Relaxed structures from a DFT study of interstitial O in amorphous InGaZnO4 (cooled at 270 K/ps)

They can include metastable forms and reference structures, such as a clean host or a free molecule. Learned potentials proposed many of the starting structures, and made any amorphous part.

A periodic cell (Ga24In24O97Zn24), relaxed in r2SCAN:
169
Lattice="13.0612 0 0 0 13.0612 0 0 0 13.0612" pbc="T T T"
In 2.186 12.224 0.035
Ga 1.314 2.591 0.246
Ga 6.146 4.014 0.241
O 2.201 4.29 0.208
O 9.466 6.04 0.347
O 10.645 0.014 0.393
In 7.54 7.055 0.509
O 10.709 10.118 0.497
O 12.607 1.857 0.566
Ga 11.731 11.601 0.638
O 7.89 3.42 0.741
O 3.545 10.823 0.654
O 8.48 8.915 0.838
In 11.418 6.144 1.054
O 5.709 8.444 1.147
O 7.743 12.168 1.231
In 6.908 10.235 1.601
O 5.13 4.097 1.707
O 11.84 7.984 1.796
In 5.724 0.075 1.929
Ga 11.543 1.028 1.913
O 1.729 2.697 2.136
O 8.119 3.991 2.089
O 2.184 12.667 2.08
In 3.14 4.436 2.225
O 11.499 4.467 2.206
In 10.029 9.136 2.263
O 12.104 12.287 2.369
Zn 8.632 0.047 2.625
O 4.369 1.487 2.633
O 9.875 1.58 2.635
O 6.895 6.666 2.56
O 3.385 8.408 2.608
O 1.131 10.13 2.74
In 3.379 10.511 2.721
O 5.384 11.219 2.65
Ga 2.601 1.24 2.816
Zn 9.875 3.616 2.753
O 1.422 5.453 2.832
Ga 5.119 7.615 2.765
Zn 6.538 4.815 2.943
Ga 12.924 8.862 3
In 0.142 3.818 3.181
O 8.223 10.021 3.301
O 6.966 0.724 3.51
O 12.364 1.837 3.487
O 4.235 6.091 3.451
In 0.82 12.012 3.542
O 9.544 7.727 3.85
O 11.448 9.736 3.83
In 2.289 7.079 3.929
Zn 7.692 7.99 3.866
Zn 4.924 2.534 4.191
O 5.87 8.574 4.186
O 0.375 7.735 4.314
O 1.737 0.834 4.411
O 3.312 3.639 4.364
O 9.417 12.5 4.367
Zn 11.077 11.547 4.497
O 2.923 11.38 4.634
O 6.23 4.026 4.683
In 9.797 1.458 4.824
O 9.729 3.621 4.759
Ga 0.004 1.483 5.247
Ga 10.42 8.647 5.17
In 8.107 10.878 5.21
O 12.66 12.512 5.192
Ga 6.578 0.604 5.308
O 0.098 3.561 5.309
In 4.612 5.281 5.411
O 4.833 1.134 5.565
Zn 7.951 3.745 5.625
O 2.706 8.492 5.747
O 2.495 5.89 5.776
O 10.001 10.315 5.902
In 3.023 0.183 6.029
O 7.979 1.704 5.953
Zn 11.27 3.793 6.027
Ga 5.706 8.634 6.013
In 2.081 3.79 6.13
Zn 12.946 8.079 6.103
Ga 3.034 10.229 6.094
O 11.352 1.691 6.229
O 11.144 7.425 6.246
O 6.819 12.094 6.227
O 7.514 9.05 6.348
O 5.431 6.894 6.511
O 4.759 10.058 6.73
O 1.532 1.642 6.755
Zn 0.039 11.695 6.884
O 4.131 4.077 7.121
Ga 2.463 7.216 7.075
O 12.428 9.855 7.133
O 1.971 11.479 7.061
O 7.752 4.456 7.397
O 10.719 4.647 7.652
O 0.754 7.415 7.688
Zn 10.628 10.806 7.734
Zn 5.642 11.506 7.701
Zn 7.96 1.365 7.933
Zn 5.973 3.898 7.853
Zn 10.811 6.651 7.923
O 4.038 12.819 7.984
Ga 8.123 8.681 8.085
O 1.401 4.112 8.166
O 11.857 12.323 8.228
In 10.981 1.192 8.339
O 6.216 2.03 8.273
O 9.167 12.996 8.364
O 3.464 6.792 8.54
Zn 5.473 6.837 8.465
O 9.045 7.166 8.511
Ga 1.267 2.129 8.576
Ga 9.119 4.329 8.622
O 9.129 10.086 8.697
Ga 4.652 1.333 8.766
O 12.525 2.528 8.792
Zn 12.525 4.462 8.805
In 0.436 9.203 8.752
O 9.332 2.501 8.954
O 6.491 8.412 9.005
O 2.528 9.452 9.01
In 3.255 4.662 9.104
In 2.458 11.621 9.165
O 3.181 2.441 9.307
O 5.399 5.084 9.367
O 1.404 0.488 9.541
O 6.283 11.45 9.515
O 11.795 6.074 9.555
In 8.331 11.721 9.758
O 0.539 10.959 10.096
Zn 12.71 12.673 10.056
In 2.802 7.758 10.33
O 8.627 4.986 10.358
Zn 9.01 6.953 10.435
O 4.95 0.814 10.519
O 11.4 0.857 10.709
Zn 6.681 4.9 10.728
O 2.162 5.732 10.655
O 0.06 8.456 10.668
Zn 9.427 1.762 10.788
Ga 6.282 8.75 10.82
Zn 2.871 1.142 10.86
Ga 11.981 7.084 11.044
O 3.112 11.937 11.132
O 4.695 7.871 11.219
O 7.996 0.562 11.272
In 5.183 11.87 11.321
O 10.42 7.958 11.426
O 7.835 8.074 11.543
O 0.431 3.254 11.617
Ga 0.766 9.886 11.643
O 8.999 10.967 11.558
Ga 6.339 1.355 11.663
O 6.191 3.138 11.699
Ga 11.936 2.215 11.897
O 10.304 3.021 11.927
Ga 1.122 4.998 11.959
O 2.228 8.862 12.066
O 5.915 10.124 12.067
Ga 9.437 9.323 12.247
Zn 9.205 4.438 12.428
O 12.694 6.047 12.423
O 6.491 5.638 12.529
O 2.299 1.189 12.653
O 0.297 11.24 12.824
Zn 8.921 12.501 12.767
O 5.58 0.237 12.924
In 4.148 9.039 12.924

A periodic cell (Ga24In24O97Zn24), relaxed in HSE06:
169
Lattice="13.0612 0 0 0 13.0612 0 0 0 13.0612" pbc="T T T"
In 2.18 12.228 0.03
Ga 1.307 2.596 0.245
O 2.188 4.298 0.218
Ga 6.147 4.022 0.252
O 10.644 -0.001 0.403
O 9.476 6.04 0.356
In 7.551 7.056 0.51
O 10.702 10.114 0.511
O 12.597 1.869 0.57
Ga 11.733 11.593 0.64
O 3.484 10.795 0.661
O 7.886 3.444 0.774
O 8.473 8.915 0.853
In 11.424 6.144 1.054
O 5.69 8.481 1.155
O 7.74 12.144 1.25
O 5.117 4.107 1.704
In 6.912 10.228 1.666
O 11.839 7.972 1.81
In 5.715 0.067 1.923
Ga 11.547 1.023 1.912
O 1.735 2.702 2.132
O 8.119 3.995 2.093
O 2.169 12.68 2.066
In 3.136 4.44 2.227
O 11.508 4.485 2.221
In 10.031 9.118 2.263
O 12.111 12.288 2.364
O 6.882 6.676 2.538
Zn 8.629 0.05 2.634
O 4.367 1.478 2.626
O 5.355 11.22 2.625
O 9.889 1.575 2.653
O 3.376 8.41 2.655
In 3.36 10.501 2.72
Ga 2.6 1.241 2.807
Zn 9.881 3.618 2.765
O 1.431 5.445 2.849
Ga 5.109 7.627 2.766
O 1.117 10.14 2.752
Zn 6.525 4.822 2.94
Ga 12.921 8.863 3.005
In 0.147 3.818 3.177
O 8.234 10.012 3.326
O 6.954 0.71 3.497
O 12.385 1.839 3.475
O 4.236 6.096 3.452
In 0.822 12.022 3.529
O 9.546 7.722 3.848
O 11.436 9.729 3.822
In 2.287 7.072 3.939
Zn 7.694 7.966 3.858
Zn 4.909 2.53 4.193
O 5.881 8.568 4.185
O 0.389 7.751 4.318
O 1.745 0.826 4.404
O 3.31 3.645 4.367
O 9.422 12.5 4.378
Zn 11.084 11.545 4.49
O 2.927 11.377 4.631
O 6.22 4.035 4.682
In 9.793 1.453 4.83
O 9.725 3.607 4.767
Ga 0.011 1.484 5.232
Ga 10.422 8.642 5.161
In 8.131 10.87 5.227
O 12.674 12.505 5.183
Ga 6.579 0.59 5.292
O 0.106 3.557 5.298
In 4.607 5.285 5.405
O 4.833 1.11 5.547
Zn 7.941 3.738 5.624
O 2.497 5.895 5.776
O 2.699 8.497 5.764
O 7.975 1.69 5.942
O 10.014 10.305 5.902
In 3.024 0.18 6.022
Zn 11.27 3.785 6.025
Ga 5.713 8.637 6.007
In 2.082 3.799 6.122
Zn 12.954 8.079 6.113
Ga 3.041 10.231 6.087
O 11.354 1.683 6.215
O 11.15 7.44 6.247
O 6.829 12.083 6.203
O 7.514 9.052 6.357
O 5.423 6.899 6.498
O 1.547 1.647 6.736
O 4.764 10.057 6.72
Zn 0.048 11.696 6.883
O 4.128 4.094 7.11
Ga 2.469 7.216 7.078
O 1.985 11.477 7.062
O 12.445 9.857 7.165
O 7.751 4.442 7.4
O 10.719 4.648 7.653
O 0.769 7.424 7.695
Zn 10.651 10.781 7.742
Zn 5.644 11.517 7.682
Zn 7.965 1.376 7.931
Zn 5.965 3.887 7.857
Zn 10.801 6.648 7.918
O 4.034 12.824 7.983
Ga 8.118 8.687 8.092
O 1.41 4.108 8.153
O 11.856 12.334 8.219
In 10.989 1.195 8.33
O 6.206 2.019 8.26
Zn 5.47 6.825 8.448
O 9.172 13.017 8.404
O 3.462 6.787 8.542
O 9.047 7.183 8.516
Ga 1.277 2.128 8.553
Ga 9.118 4.326 8.621
O 9.123 10.097 8.688
Ga 4.65 1.329 8.772
O 12.536 2.521 8.766
Zn 12.526 4.461 8.805
In 0.463 9.199 8.763
O 9.348 2.505 8.944
O 6.491 8.399 9.014
O 2.537 9.451 9.04
In 3.252 4.661 9.094
In 2.459 11.62 9.166
O 3.184 2.446 9.297
O 5.391 5.075 9.365
O 1.417 0.491 9.52
O 6.302 11.513 9.492
O 11.799 6.08 9.559
In 8.34 11.718 9.76
Zn 12.722 12.687 10.037
O 0.557 10.967 10.091
O 8.614 4.987 10.348
In 2.822 7.742 10.336
Zn 9.005 6.954 10.438
O 4.951 0.835 10.529
O 11.418 0.874 10.709
Zn 6.666 4.884 10.736
O 2.166 5.724 10.653
O 0.023 8.487 10.669
Zn 9.445 1.749 10.776
Ga 6.267 8.712 10.825
Zn 2.866 1.142 10.854
Ga 11.975 7.095 11.043
O 3.121 11.951 11.125
O 4.692 7.828 11.244
O 8.002 0.574 11.293
In 5.188 11.887 11.283
O 10.409 7.955 11.437
O 0.417 3.273 11.634
O 7.825 8.071 11.558
Ga 0.776 9.89 11.634
O 8.992 10.958 11.556
Ga 6.346 1.353 11.677
O 6.192 3.131 11.727
Ga 11.929 2.228 11.906
O 10.297 3.024 11.925
Ga 1.122 5.009 11.964
O 2.231 8.854 12.044
O 5.855 10.117 11.992
Ga 9.432 9.323 12.258
Zn 9.198 4.438 12.433
O 12.695 6.064 12.424
O 6.514 5.635 12.538
O 2.27 1.186 12.641
O 0.298 11.237 12.818
Zn 8.91 12.486 12.778
O 5.594 0.214 12.919
In 4.15 9.06 12.902

A periodic cell (Ga24In24O97Zn24, charge -1, net moment 1 μB), relaxed in r2SCAN:
169
Lattice="13.0612 0 0 0 13.0612 0 0 0 13.0612" pbc="T T T"
In 2.274 12.233 0.017
Ga 1.221 2.598 0.219
O 2.14 4.273 0.156
O 10.699 0.02 0.408
O 9.613 6.04 0.402
O 6.696 1.866 0.509
In 7.628 6.871 0.543
O 12.516 1.931 0.586
O 10.819 10.135 0.619
O 3.406 10.675 0.639
O 8.513 8.861 0.735
Ga 11.82 11.648 0.681
Ga 6.717 3.602 0.925
In 11.531 6.119 1.149
O 5.695 8.428 1.111
O 7.801 12.151 1.18
In 6.889 10.253 1.474
O 5.21 4.304 1.745
In 5.791 0.204 1.785
Ga 11.535 1.068 1.948
O 11.816 7.988 1.86
O 1.723 2.687 2.106
O 2.245 12.667 2.071
O 7.958 4.005 2.222
In 3.196 4.401 2.162
O 11.479 4.456 2.302
In 9.988 9.099 2.317
O 12.15 12.333 2.405
O 5.397 11.291 2.525
Zn 8.629 0.089 2.573
O 4.384 1.569 2.594
O 9.863 1.624 2.622
O 6.948 6.776 2.574
O 3.375 8.421 2.583
Zn 9.736 3.698 2.719
In 3.427 10.54 2.707
Ga 2.632 1.252 2.799
O 1.475 5.426 2.784
Ga 5.121 7.667 2.759
O 1.12 10.145 2.779
Ga 12.913 8.889 3.043
Zn 6.558 4.99 3.143
In 0.168 3.803 3.19
O 8.19 10.037 3.223
O 6.975 0.727 3.47
O 12.356 1.843 3.528
O 4.274 6.155 3.51
In 0.881 12.036 3.567
In 2.307 7.064 3.903
Zn 7.668 8.086 3.919
O 11.436 9.763 3.873
O 9.516 7.817 3.985
Zn 4.921 2.584 4.176
O 5.831 8.648 4.192
O 0.378 7.672 4.272
O 9.434 12.527 4.321
O 1.768 0.861 4.402
O 3.302 3.67 4.377
Zn 11.111 11.609 4.442
O 2.939 11.391 4.615
In 9.828 1.491 4.805
O 9.732 3.64 4.773
O 6.196 4.047 4.783
In 8.102 10.917 5.126
Ga 6.572 0.63 5.244
O 12.68 12.551 5.192
Ga 13.058 1.489 5.286
O 0.102 3.584 5.314
Ga 10.46 8.742 5.277
O 4.839 1.168 5.545
In 4.592 5.311 5.455
Zn 7.959 3.754 5.613
O 2.487 5.908 5.789
O 2.666 8.502 5.755
O 7.979 1.705 5.925
O 9.976 10.416 5.949
In 3.034 0.227 6.039
Zn 11.278 3.802 6.019
Ga 5.665 8.679 6.02
In 2.076 3.81 6.13
Zn 13.011 8.033 6.074
Ga 2.982 10.246 6.08
O 6.816 12.119 6.16
O 11.345 1.705 6.269
O 11.177 7.448 6.265
O 7.463 9.136 6.35
O 5.452 6.93 6.514
O 1.523 1.67 6.749
O 4.705 10.09 6.734
Zn 13.047 11.67 6.87
O 12.586 9.81 6.957
O 1.967 11.546 7.02
Ga 2.445 7.233 7.097
O 4.162 4.106 7.168
O 7.745 4.48 7.381
O 10.743 4.684 7.635
Zn 5.625 11.567 7.614
O 0.735 7.351 7.73
Zn 10.304 11.234 7.723
Zn 7.979 1.319 7.864
Zn 5.995 3.894 7.904
Zn 10.792 6.691 7.933
O 4.041 12.873 7.996
Ga 8.06 8.773 8.088
O 1.412 4.138 8.152
O 11.849 12.354 8.217
O 6.252 2.017 8.318
O 9.19 12.941 8.331
In 10.989 1.241 8.47
O 3.487 6.777 8.53
Zn 5.502 6.779 8.451
O 9.028 7.275 8.462
Ga 1.265 2.159 8.573
Ga 9.145 4.334 8.558
In 0.33 9.191 8.718
O 9.04 10.165 8.735
O 12.535 2.595 8.794
Zn 12.556 4.533 8.799
Ga 4.677 1.344 8.855
O 9.291 2.493 8.915
O 6.452 8.388 9.037
O 2.449 9.417 8.952
In 3.264 4.667 9.119
In 2.416 11.614 9.105
O 3.179 2.473 9.315
O 6.265 11.557 9.41
O 1.415 0.508 9.511
O 5.441 5.081 9.462
O 11.754 6.107 9.581
In 8.281 11.764 9.859
O 0.522 10.97 10.036
Zn 12.742 12.685 10.077
O 8.73 5.022 10.254
In 2.714 7.73 10.281
Zn 8.924 7.004 10.356
O 4.884 0.875 10.625
O 2.058 5.712 10.596
O 11.437 0.837 10.686
O 12.929 8.566 10.665
Zn 8.844 2.087 10.793
Zn 6.742 4.822 10.816
Zn 2.846 1.138 10.852
Ga 6.154 8.463 10.865
O 6.912 2.803 10.955
Ga 11.896 7.122 11.069
O 3.059 11.857 11.069
In 5.124 11.721 11.15
O 7.958 0.374 11.271
O 4.539 7.651 11.29
O 10.29 7.978 11.416
O 0.264 3.283 11.632
O 7.444 7.382 11.556
Ga 0.748 9.931 11.601
O 9.073 10.93 11.594
Ga 6.295 1.18 11.9
Ga 11.765 2.184 11.91
Ga 1.043 4.988 11.924
O 5.844 9.949 11.924
O 10.091 2.944 11.983
O 2.139 8.819 12.001
Zn 9.289 4.624 12.238
O 12.675 6.108 12.43
Ga 9.671 9.42 12.371
O 2.2 1.189 12.617
O 7.223 4.851 12.691
Zn 8.996 12.542 12.748
O 0.328 11.296 12.789
O 5.366 12.854 12.845
In 4.063 8.935 12.926

A periodic cell (Ga24In24O97Zn24, charge -1, net moment 1 μB), relaxed in HSE06:
169
Lattice="13.0612 0 0 0 13.0612 0 0 0 13.0612" pbc="T T T"
In 2.242 12.234 0.017
Ga 1.228 2.598 0.222
O 2.135 4.278 0.168
O 10.701 0.006 0.418
O 9.631 6.021 0.396
O 6.674 1.876 0.506
In 7.67 6.851 0.537
O 12.525 1.921 0.583
O 10.807 10.131 0.636
O 3.36 10.677 0.643
Ga 11.818 11.637 0.695
O 8.511 8.849 0.757
Ga 6.71 3.609 0.925
In 11.538 6.118 1.14
O 5.651 8.523 1.142
O 7.809 12.128 1.213
In 6.886 10.262 1.565
O 5.189 4.293 1.731
In 5.779 0.209 1.782
Ga 11.541 1.066 1.947
O 11.811 7.975 1.871
O 1.728 2.696 2.107
O 2.215 12.681 2.062
O 7.949 4.015 2.22
In 3.19 4.406 2.163
O 11.488 4.472 2.306
In 9.99 9.083 2.322
O 12.145 12.332 2.413
O 6.921 6.79 2.524
O 5.365 11.317 2.528
Zn 8.622 0.101 2.594
O 4.374 1.557 2.592
O 9.879 1.622 2.641
Zn 9.731 3.701 2.727
O 3.356 8.439 2.658
In 3.411 10.541 2.702
Ga 2.623 1.253 2.797
O 1.484 5.422 2.8
Ga 5.1 7.694 2.76
O 1.092 10.159 2.769
Ga 12.908 8.888 3.044
Zn 6.523 5.001 3.115
In 0.17 3.809 3.187
O 8.203 10.029 3.256
O 6.959 0.727 3.464
O 12.384 1.847 3.51
O 4.278 6.162 3.503
In 0.882 12.039 3.564
In 2.302 7.058 3.917
Zn 7.668 8.057 3.899
O 11.422 9.755 3.868
O 9.515 7.806 3.982
Zn 4.907 2.578 4.179
O 5.848 8.64 4.192
O 0.39 7.694 4.279
O 9.436 12.53 4.34
O 1.774 0.853 4.402
O 3.301 3.678 4.383
Zn 11.117 11.611 4.419
O 2.922 11.383 4.609
In 9.817 1.49 4.814
O 9.724 3.63 4.776
O 6.187 4.064 4.77
In 8.123 10.91 5.149
Ga 6.568 0.616 5.235
O 12.689 12.547 5.185
Ga 0.002 1.491 5.267
O 0.111 3.582 5.303
Ga 10.455 8.735 5.269
In 4.586 5.312 5.444
O 4.831 1.14 5.526
Zn 7.943 3.749 5.609
O 2.488 5.912 5.788
O 2.649 8.508 5.783
O 7.974 1.694 5.915
In 3.03 0.227 6.041
Zn 11.277 3.799 6.01
Ga 5.673 8.682 6.014
O 9.983 10.405 5.954
In 2.076 3.817 6.124
Zn 13.017 8.051 6.086
Ga 2.986 10.247 6.075
O 6.822 12.109 6.144
O 11.347 1.702 6.249
O 11.185 7.461 6.262
O 7.464 9.136 6.359
O 5.436 6.935 6.495
O 1.538 1.677 6.736
O 4.71 10.091 6.72
Zn 13.056 11.671 6.867
O 12.599 9.817 6.994
O 1.983 11.546 7.027
Ga 2.446 7.226 7.103
O 4.158 4.125 7.16
O 7.747 4.465 7.385
O 10.742 4.679 7.635
Zn 5.624 11.572 7.606
O 0.744 7.359 7.739
Zn 10.305 11.231 7.733
Zn 7.978 1.316 7.862
Zn 5.99 3.873 7.904
Zn 10.787 6.686 7.923
O 4.036 12.872 8.006
O 1.423 4.131 8.144
Ga 8.058 8.772 8.093
O 11.849 12.369 8.207
O 6.239 1.997 8.291
Zn 5.492 6.762 8.425
O 9.195 12.944 8.355
In 11 1.246 8.453
O 3.48 6.771 8.537
O 9.039 7.292 8.467
Ga 1.276 2.157 8.557
Ga 9.144 4.324 8.557
In 0.362 9.189 8.729
O 9.024 10.171 8.735
O 12.546 2.588 8.772
Zn 12.557 4.529 8.796
Ga 4.684 1.336 8.863
O 9.306 2.487 8.91
O 6.453 8.359 9.033
O 2.461 9.42 8.995
In 3.266 4.66 9.111
In 2.411 11.617 9.111
O 3.187 2.471 9.312
O 6.278 11.601 9.404
O 1.421 0.512 9.498
O 5.436 5.07 9.456
O 11.757 6.109 9.583
In 8.285 11.759 9.866
O 0.53 10.977 10.038
Zn 12.744 12.699 10.056
O 8.731 5.031 10.244
In 2.732 7.712 10.294
Zn 8.935 7.013 10.357
O 4.908 0.9 10.641
O 2.068 5.701 10.597
O 11.441 0.859 10.679
O 12.914 8.582 10.663
Zn 8.935 2.024 10.792
Zn 6.744 4.889 10.817
Zn 2.853 1.135 10.852
Ga 6.135 8.425 10.851
O 6.948 2.816 10.992
Ga 11.9 7.128 11.066
In 5.12 11.741 11.123
O 3.064 11.897 11.066
O 7.985 0.37 11.281
O 4.535 7.611 11.317
O 10.294 7.976 11.435
O 0.269 3.294 11.647
O 7.438 7.372 11.56
Ga 0.75 9.93 11.594
O 9.06 10.908 11.595
O 5.775 9.935 11.832
Ga 6.325 1.153 11.912
Ga 11.783 2.191 11.913
Ga 1.053 4.994 11.932
O 10.114 2.949 11.99
O 2.148 8.827 11.983
Zn 9.277 4.614 12.219
O 12.684 6.118 12.429
Ga 9.664 9.412 12.39
O 2.194 1.184 12.615
O 7.22 4.857 12.696
O 0.316 11.285 12.788
Zn 8.992 12.5 12.771
O 5.436 12.811 12.836
In 4.076 8.984 12.887

A periodic cell (Ga24In24O97Zn24, charge -2), relaxed in r2SCAN:
169
Lattice="13.0612 0 0 0 13.0612 0 0 0 13.0612" pbc="T T T"
In 2.289 12.238 0.013
O 2.151 4.258 0.149
Ga 1.208 2.593 0.212
O 10.694 0 0.414
O 9.616 6.051 0.39
In 7.62 6.893 0.548
O 6.724 1.862 0.576
O 12.501 1.931 0.58
O 10.823 10.109 0.62
O 3.385 10.666 0.658
Ga 11.815 11.626 0.676
O 8.52 8.866 0.793
Ga 6.737 3.625 0.881
In 11.525 6.114 1.13
O 5.698 8.449 1.123
O 7.79 12.149 1.195
In 6.896 10.261 1.524
O 5.218 4.308 1.73
In 5.787 0.237 1.776
Ga 11.525 1.057 1.939
O 11.821 7.97 1.883
O 1.702 2.681 2.1
O 2.231 12.67 2.068
O 7.973 4.033 2.195
In 3.207 4.381 2.154
O 11.483 4.461 2.301
In 10.001 9.094 2.337
O 12.144 12.319 2.406
O 5.386 11.315 2.526
Zn 8.602 0.117 2.579
O 4.358 1.599 2.559
O 9.86 1.629 2.616
O 6.944 6.79 2.597
O 3.381 8.419 2.609
Zn 9.736 3.705 2.715
In 3.431 10.534 2.718
Ga 2.619 1.253 2.8
O 1.487 5.417 2.776
Ga 5.129 7.67 2.771
O 1.119 10.134 2.788
Zn 6.562 4.984 3.124
Ga 12.919 8.875 3.056
In 0.166 3.802 3.188
O 8.198 10.043 3.256
O 6.955 0.733 3.491
O 12.342 1.836 3.529
O 4.286 6.152 3.517
In 0.876 12.028 3.565
In 2.316 7.049 3.903
Zn 7.671 8.091 3.94
O 11.447 9.759 3.89
O 9.52 7.823 4.012
Zn 4.926 2.579 4.151
O 5.83 8.666 4.202
O 0.386 7.655 4.28
O 9.437 12.532 4.316
O 1.754 0.856 4.399
O 3.302 3.665 4.364
Zn 11.111 11.613 4.423
O 2.927 11.383 4.62
In 9.841 1.495 4.801
O 9.739 3.647 4.771
O 6.203 4.036 4.769
In 8.107 10.936 5.144
O 12.677 12.545 5.193
Ga 6.566 0.65 5.273
Ga 13.054 1.486 5.286
O 0.106 3.584 5.311
Ga 10.466 8.75 5.301
O 4.804 1.132 5.477
In 4.607 5.303 5.453
Zn 7.962 3.743 5.618
O 2.494 5.904 5.786
O 2.672 8.497 5.759
O 8.007 1.702 5.918
In 3.022 0.212 6.035
Zn 11.278 3.798 6.027
Ga 5.668 8.679 6.031
O 9.982 10.427 5.961
In 2.086 3.805 6.125
Zn 13.019 8.014 6.081
Ga 2.978 10.24 6.089
O 6.818 12.13 6.175
O 11.351 1.705 6.274
O 11.182 7.445 6.277
O 7.467 9.142 6.355
O 5.464 6.926 6.516
O 1.52 1.665 6.745
O 4.704 10.091 6.736
Zn 13.032 11.661 6.871
O 12.594 9.795 6.957
O 1.95 11.53 7.022
O 4.148 4.102 7.15
Ga 2.459 7.225 7.097
O 7.735 4.476 7.383
O 10.737 4.681 7.642
Zn 5.624 11.571 7.618
O 0.75 7.342 7.733
Zn 10.291 11.252 7.735
Zn 7.968 1.319 7.882
Zn 5.993 3.844 7.909
Zn 10.791 6.685 7.944
O 6.17 1.929 8.048
O 4.02 12.847 7.986
O 1.408 4.14 8.145
Ga 8.065 8.778 8.095
O 11.849 12.356 8.223
O 9.188 12.941 8.342
In 10.979 1.243 8.494
Zn 5.53 6.747 8.458
O 3.504 6.773 8.527
O 9.036 7.283 8.465
Ga 1.268 2.155 8.569
Ga 9.131 4.329 8.567
In 0.349 9.186 8.716
O 9.039 10.171 8.744
Ga 4.679 1.336 8.823
O 12.538 2.59 8.793
Zn 12.557 4.526 8.797
O 9.284 2.491 8.911
O 2.465 9.412 8.949
O 6.453 8.379 9.026
In 3.269 4.659 9.107
In 2.431 11.611 9.106
O 3.174 2.473 9.292
O 5.436 5.046 9.446
O 6.27 11.534 9.408
O 1.424 0.503 9.507
O 11.773 6.104 9.58
In 8.281 11.766 9.883
O 0.532 10.965 10.032
Zn 12.757 12.685 10.079
O 8.709 5.038 10.249
In 2.748 7.727 10.28
Zn 8.917 7.003 10.364
O 4.866 0.866 10.583
O 2.08 5.711 10.598
O 11.455 0.833 10.691
O 12.966 8.554 10.662
Zn 2.862 1.142 10.843
Zn 8.764 2.119 10.813
Zn 6.706 4.649 10.825
Ga 6.178 8.511 10.855
O 6.925 2.76 10.984
Ga 11.916 7.121 11.068
O 3.063 11.827 11.078
In 5.144 11.785 11.151
O 7.949 0.332 11.294
O 4.582 7.657 11.283
O 10.32 7.973 11.413
O 0.257 3.293 11.633
O 7.553 7.593 11.595
Ga 0.772 9.93 11.598
O 9.069 10.902 11.611
Ga 6.304 1.274 11.9
Ga 11.747 2.197 11.903
Ga 1.058 4.987 11.922
O 5.816 9.991 11.914
O 10.086 2.965 11.97
O 2.165 8.816 11.996
Zn 9.238 4.632 12.229
O 12.701 6.116 12.433
Ga 9.641 9.381 12.381
O 2.178 1.187 12.596
O 7.183 4.966 12.708
O 0.335 11.287 12.79
Zn 8.982 12.53 12.755
O 5.311 12.945 12.836
In 4.093 8.966 12.905
